Relaxed surfaces of Bi8In3IrTa3SbO28 (P1)

Miller indices refer to the conventional cell with roughly a = 7.5 Å, b = 7.6 Å, c = 10.8 Å, alpha = 90.1°, beta = 90.5°, gamma = 90.8°. A slab's termination, or an adsorbate's site, needn't be the most stable one. Unless it was free, the lattice is the bulk crystal's, which may come from another functional.

A (101) slab (16 Bi, 6 In, 2 Ir, 56 O, 2 Sb and 6 Ta atoms), relaxed in r2SCAN with the first 37 atoms held:
88
Lattice="7.5864 0 0 0.0946 13.2326 0 0 0 26.1076" pbc="T T F"
O 5.89 7.741 10.88
Bi 0.067 2.25 10.957
Bi 2.52 12.117 11.114
Ir 2.112 5.447 11.231
Ta 5.976 12.152 11.239
Bi 3.854 8.518 11.332
Bi 3.741 2.467 11.37
Bi 5.812 5.515 11.519
Bi 7.626 8.822 11.574
O 2.211 10.192 12.005
O 3.656 6.402 12.147
O 6.135 10.376 12.195
O 5.84 3.324 12.303
O 2.146 3.712 12.341
O 0.61 6.455 12.29
O 4.384 12.74 12.304
O 7.232 12.952 12.507
O 4.121 8.686 13.601
O 5.905 5.94 13.698
O 7.323 8.465 13.696
O 3.41 1.973 13.789
O 1.966 12.516 13.917
O 0.522 1.957 14.029
Ta 0.199 6.568 14.262
In 3.944 6.618 14.282
In 5.8 9.894 14.285
Bi 2.328 10.182 14.267
Sb 0.094 0.015 14.394
In 3.906 0.008 14.378
Bi 6.192 3.114 14.38
Ta 2.178 3.337 14.379
O 0.566 4.598 14.513
O 5.883 0.817 14.76
O 3.482 4.602 14.795
O 4.162 11.143 14.842
O 1.924 7.107 14.894
O 7.222 11.408 14.933
O 2.856 6.445 7.434
O 7.448 12.795 7.464
O 4.285 13.027 7.624
O 1.059 9.404 7.671
O 1.964 3.602 7.776
O 6.059 10.351 7.822
Bi 2.513 1.281 7.913
In 5.866 0.928 8.148
O 4.323 2.443 8.075
Sb 0.177 4.347 8.22
In 4.081 11.012 8.217
Ta 0.212 11.11 8.22
In 3.722 4.556 8.268
Bi 5.851 7.631 8.35
Ta 2.031 7.802 8.357
O 0.246 6.985 8.513
O 5.448 5.599 8.612
O 3.589 8.963 8.603
O 7.161 2.504 8.797
O 2.09 11.646 8.762
O 2.127 1.446 10.041
O 7.345 11.272 10.043
O 6.046 0.577 10.223
O 0.539 4.436 10.223
O 2.238 7.248 10.184
O 4.427 11.406 10.233
O 3.66 4.418 10.385
O 7.099 6.674 16.077
O 2.191 2.802 16.24
O 4.338 7.079 16.299
O 6.062 9.304 16.265
O 0.381 0.325 16.353
O 3.46 0.172 16.474
O 2.375 9.833 16.546
O 5.586 2.984 16.693
Bi 7.431 10.676 17.232
Bi 2.581 7.735 17.348
Ir 1.926 1.124 17.441
Bi 7.567 4.827 17.378
Bi 3.669 11.485 17.523
Bi 6.172 1.101 17.589
Bi 3.668 3.927 17.553
Ta 5.877 7.747 17.631
O 5.791 11.954 17.723
O 1.921 5.402 17.875
O 0.459 2.089 18.204
O 7.235 8.756 18.427
O 1.983 12.783 18.428
O 3.313 2.057 18.461
O 6.237 6.048 18.478
O 4.341 8.357 18.528

A (101) slab (16 Bi, 6 In, 2 Ir, 56 O, 2 Sb and 6 Ta atoms), relaxed in r2SCAN with the first 37 atoms held:
88
Lattice="7.5864 0 0 0.0946 13.2326 0 0 0 27.0191" pbc="T T F"
O 1.862 8.161 11.286
O 0.513 10.835 11.398
Ta 0.096 2.213 11.632
Bi 2.224 5.827 11.637
In 3.841 2.263 11.651
In 5.696 5.539 11.655
In 3.897 8.886 11.748
Bi 6.183 11.991 11.75
Ta 2.169 12.214 11.749
Sb 0.085 8.893 11.763
O 0.462 0.243 11.883
O 5.875 9.694 12.13
O 3.379 0.247 12.165
O 4.058 6.788 12.212
O 1.82 2.752 12.264
O 7.118 7.053 12.302
O 6.941 2.529 13.418
O 2.093 11.651 13.601
O 4.183 2.775 13.675
O 5.973 5.072 13.727
O 0.473 8.98 13.752
O 3.567 9.002 13.882
O 1.895 5.9 13.993
O 5.778 12.264 14.401
Bi 7.541 6.773 14.478
Bi 2.313 3.407 14.635
Ta 5.769 3.443 14.759
Ir 2 9.97 14.752
Bi 3.629 6.99 14.89
Bi 3.741 13.041 14.853
Bi 5.7 10.038 15.039
Bi 7.419 0.112 15.095
O 2.004 1.482 15.525
O 5.928 1.666 15.716
O 3.543 10.925 15.668
O 5.728 7.847 15.824
O 0.498 10.978 15.811
O 4.373 7.006 7.417
O 6.699 8.687 7.391
O 3.316 0.118 7.705
O 1.949 2.918 7.766
O 0.354 0.364 7.906
O 5.88 3.148 8.271
Bi 2.487 7.679 8.296
O 1.929 9.966 8.38
Bi 7.492 10.482 8.438
Ir 1.936 1.112 8.635
Bi 3.776 3.984 8.64
Ta 5.663 7.683 8.61
Bi 5.875 0.987 8.784
Bi 0.111 4.124 8.794
Bi 3.605 11.403 8.755
O 2.261 5.883 9.387
O 3.52 1.99 9.547
O 6.181 6.14 9.498
O 4.175 8.472 9.574
O 0.581 2.151 9.708
O 5.845 11.943 9.665
O 2.126 12.614 9.752
O 7.061 8.816 9.862
O 4.044 4.326 10.922
O 5.846 1.485 10.97
O 7.198 4.081 11.002
O 3.407 10.85 11.105
O 4.163 4.183 15.694
O 2.004 8.254 15.795
O 6.984 4.222 16.051
O 1.886 3.649 17.198
O 5.752 10.476 17.152
O 7.26 13.056 17.157
O 4.071 13.199 17.151
O 0.29 6.801 17.462
O 2.98 6.462 17.66
Ta 1.893 8.028 17.682
In 5.65 1.211 17.79
Bi 2.118 1.51 17.788
In 3.789 4.496 17.758
In 3.797 11.133 17.812
Sb 7.545 4.365 18.026
Bi 5.985 7.6 17.961
Ta 7.649 11.208 17.993
O 5.599 5.409 18.185
O 3.281 9.138 18.265
O 0.45 9.228 18.264
O 4.011 2.46 18.352
O 7.174 2.455 18.387
O 1.865 11.713 18.37
O 6.628 11.723 19.352

A (01-1) slab (16 Bi, 6 In, 2 Ir, 56 O, 2 Sb and 6 Ta atoms), relaxed in r2SCAN with the first 37 atoms held:
88
Lattice="7.5372 0 0 0.214 13.1916 0 0 0 27.351" pbc="T T F"
O 1.481 1.394 11.425
O 2.064 8.25 11.437
O 3.387 4.36 11.494
O 3.544 10.739 11.477
O 0.203 10.903 11.517
Bi 3.466 2.211 12.106
Bi 7.659 8.856 12.201
Bi 2.011 12.119 12.305
In 7.339 2.305 12.439
Ta 3.615 8.972 12.536
Bi 1.501 5.349 12.559
Bi 5.346 5.467 12.814
Bi 5.729 12.123 12.834
O 3.918 13.181 13.116
O 7.188 6.494 13.189
O 1.391 3.382 13.418
O 3.796 7.321 13.487
O 7.156 0.45 13.55
O 2.066 9.756 13.562
O 5.931 3.412 13.66
O 4.953 9.948 13.691
O 4.901 5.272 14.955
O 1.798 5.631 14.953
O 6.084 11.958 15.066
O 1.54 12.083 15.155
O 3.592 2.696 15.312
O 7.388 9.454 15.261
Sb 7.296 0.126 15.521
Bi 3.2 0.306 15.546
In 1.635 3.538 15.532
Bi 7.584 6.984 15.545
Ta 5.379 3.398 15.586
In 3.55 6.779 15.571
Ir 1.763 10.071 15.612
Ta 5.55 9.924 15.653
O 1.269 1.406 15.768
O 5.934 1.539 15.826
O 1.734 2.32 8.128
O 6.786 6.923 8.338
O 5.422 2.604 8.415
O 5.044 9.509 8.666
O 1.975 9.942 8.796
O 3.664 7.112 8.94
O 5.021 12.553 8.972
O 7.289 0.532 9.239
Sb 7.193 4.912 9.297
In 1.697 7.908 9.339
Bi 0.252 11.154 9.339
Ta 5.392 1.139 9.433
Ir 1.559 1.216 9.424
Bi 3.558 4.912 9.389
Ta 5.495 7.852 9.376
In 3.727 11.009 9.353
O 1.447 5.848 9.688
O 3.474 1.615 10.015
O 2.037 12.418 10.007
O 5.497 5.752 10.148
O 7.322 8.662 10.074
O 4.952 8.328 11.246
O 5.701 1.509 11.309
O 7.471 4.239 11.258
O 5.152 8.147 16.026
O 1.932 8.137 16.077
O 3.661 10.626 16.101
O 7.168 4.04 16.237
O 7.525 12.908 17.444
O 4.863 3.665 17.527
O 5.788 10.549 17.474
O 1.999 3.867 17.638
O 3.69 6.262 17.592
O 1.638 10.24 17.593
O 3.209 13.172 17.649
O 7.628 6.552 17.667
Bi 3.628 10.977 18.324
Bi 0.115 4.451 18.455
Bi 4.953 1.829 18.676
Bi 5.271 7.527 18.69
Bi 1.563 7.911 18.718
In 7.479 10.935 18.66
Bi 1.099 0.79 18.849
Ta 3.45 4.772 18.954
O 3.713 8.899 19.112
O 6.937 2.221 19.178
O 7.38 8.991 19.392
O 1.903 5.489 19.706
O 3.769 3.096 19.856
O 4.807 5.761 19.856
O 0.895 12.246 19.889

A (100) slab (16 Bi, 6 In, 2 Ir, 56 O, 2 Sb and 6 Ta atoms), relaxed in r2SCAN with the first 33 atoms held:
88
Lattice="7.5864 0 0 -0.009 10.8004 0 0 0 28.8129" pbc="T T F"
O 1.829 0.344 11.582
O 6.95 0.818 12.658
O 4.192 1.167 12.729
O 0.462 8.865 12.698
O 3.379 9.03 12.927
Bi 2.322 2.233 13.158
Ta 5.778 2.333 13.24
Ta 2.074 7.752 13.306
Bi 6.088 7.57 13.434
O 3.306 6.295 13.598
O 4.186 3.423 13.781
O 7.034 3.713 13.827
O 0.419 6.419 13.804
O 2.013 1.158 14.986
O 5.937 1.418 15.038
O 5.78 5.898 15.054
O 1.998 8.344 15.149
O 1.767 4.157 15.234
In 3.802 5.016 15.201
Sb 7.577 5.03 15.21
Bi 3.647 10.2 15.386
Bi 7.419 10.588 15.413
O 5.683 9.304 15.458
O 7.024 3.825 16.701
O 3.964 3.556 16.777
O 0.379 6.235 16.795
Bi 2.129 2.439 16.851
O 3.473 6.327 16.889
In 5.602 2.212 17.03
Ir 1.905 7.618 17.053
O 3.923 0.829 17.156
Bi 5.605 7.837 17.25
O 3.449 8.925 17.262
O 6.131 1.535 7.432
Sb 0.07 5.122 7.618
Bi 7.453 10.795 7.586
O 1.965 0.952 7.74
O 2.114 4.124 7.722
O 5.72 5.855 7.687
O 2.08 8.285 7.725
Bi 3.706 10.286 7.837
In 3.926 5.024 7.927
O 5.792 9.406 8.095
O 7.298 3.817 9.106
Bi 2.24 2.452 9.242
O 0.477 6.339 9.168
In 5.81 2.203 9.4
O 4.188 3.554 9.376
O 3.454 6.465 9.411
Ir 1.967 7.735 9.446
O 4.103 0.842 9.558
Bi 5.841 7.915 9.593
O 7.329 0.596 9.742
O 3.44 9.063 9.692
O 0.511 8.822 10.015
Bi 7.513 4.83 11.11
O 5.816 9.497 11.261
In 3.854 10.39 11.326
O 6.087 3.009 11.443
O 1.881 3.955 11.446
Bi 3.595 5.359 11.427
O 2.014 6.942 11.434
Ta 0.071 10.373 11.389
O 5.733 6.466 11.706
O 7.11 0.75 17.334
O 0.4 9.121 17.306
Bi 0.009 4.924 18.612
O 1.776 6.693 18.882
O 5.685 9.357 18.86
Ta 0.011 10.342 18.86
O 5.885 3.239 18.99
In 3.715 10.271 18.974
O 1.72 0.428 19.128
O 2.002 3.518 19.159
Bi 3.796 4.94 19.256
O 6.026 6.44 19.318
O 6.695 0.73 20.034
O 0.381 8.878 20.105
O 4.05 0.933 20.483
O 3.092 8.953 20.518
Ta 5.626 2.271 20.61
Ta 2.02 7.449 20.59
Bi 2.241 2.074 20.764
O 3.995 3.405 20.95
Bi 6.298 7.795 20.916
O 3.345 6.197 20.999
O 0.503 6.858 21.623
O 6.743 2.857 21.838

A (010) slab (16 Bi, 6 In, 2 Ir, 56 O, 2 Sb and 6 Ta atoms), relaxed in r2SCAN with the first 38 atoms held:
88
Lattice="7.5372 0 0 0.1097 10.7998 0 0 0 30.061" pbc="T T F"
O 7.305 6.5 12.638
O 3.691 10.35 12.646
O 3.283 6.781 12.718
Ir 1.549 3.022 12.803
O 7.175 2.315 12.87
Ta 5.336 2.925 12.921
O 3.456 3.796 12.862
O 7.084 9.502 12.878
Bi 1.397 8.203 13.02
Bi 5.241 8.446 13.162
O 4.927 1.653 14.221
O 5.626 4.381 14.155
O 1.723 1.714 14.351
O 1.376 4.315 14.367
Bi 7.37 0.458 14.524
Bi 3.361 5.376 14.455
In 3.337 0.305 14.663
In 7.235 5.644 14.672
O 1.693 9.811 14.817
O 1.286 7.088 14.854
O 5.827 7.252 15.036
O 4.797 9.518 15.025
Bi 1.693 2.804 16.506
In 1.531 8.431 16.495
O 3.225 1.198 16.622
O 7.422 1.356 16.56
O 3.599 4.139 16.559
O 7.052 4.766 16.649
Ta 5.275 8.348 16.619
O 3.488 7.615 16.799
O 7.08 9.246 16.802
Bi 5.411 3.111 16.936
O 4.692 9.87 17.782
O 1.165 6.823 17.913
O 5.83 6.964 17.884
O 1.855 9.939 18.02
Bi 7.34 0.074 18.297
Bi 3.096 5.795 18.364
O 5.645 8.113 7.38
O 3.226 1.233 9.105
O 7.143 4.627 9.125
Ta 5.414 8.324 9.083
O 7.357 1.569 9.162
Bi 1.743 2.826 9.209
O 3.599 4.169 9.225
O 3.498 7.738 9.175
In 1.611 8.463 9.239
Bi 5.549 3.136 9.293
O 7.259 9.222 9.308
O 4.855 9.994 10.059
O 1.243 6.713 10.277
O 5.885 6.86 10.261
Bi 3.306 5.785 10.648
O 1.939 10.031 10.553
Bi 7.346 0.185 10.695
Ta 3.46 0.402 10.812
Sb 7.279 5.549 10.844
O 1.85 1.749 11.244
O 4.794 1.796 11.335
O 5.837 4.232 11.326
O 1.341 4.342 11.265
Ta 3.262 0.345 18.412
Sb 7.191 5.643 18.43
O 1.766 1.542 18.946
O 4.643 1.767 18.938
O 5.804 4.196 18.889
O 1.242 4.45 18.925
O 7.107 6.524 20.177
O 3.617 10.224 20.158
Ir 1.474 2.971 20.394
O 7.088 2.269 20.545
Ta 5.234 2.812 20.512
O 3.38 3.75 20.468
O 3.249 6.697 20.621
Bi 5.046 8.655 20.653
O 7.026 9.829 20.81
Bi 1.182 8.29 21.187
O 1.693 1.542 21.791
O 4.749 1.584 21.814
O 5.5 4.367 21.783
O 1.337 4.283 21.933
In 7.208 5.457 21.945
In 3.229 0.142 22.144
Bi 3.312 5.197 22.093
Bi 7.405 0.553 22.319
O 4.572 9.3 22.53
O 0.432 7.162 22.748
O 1.542 9.889 22.671
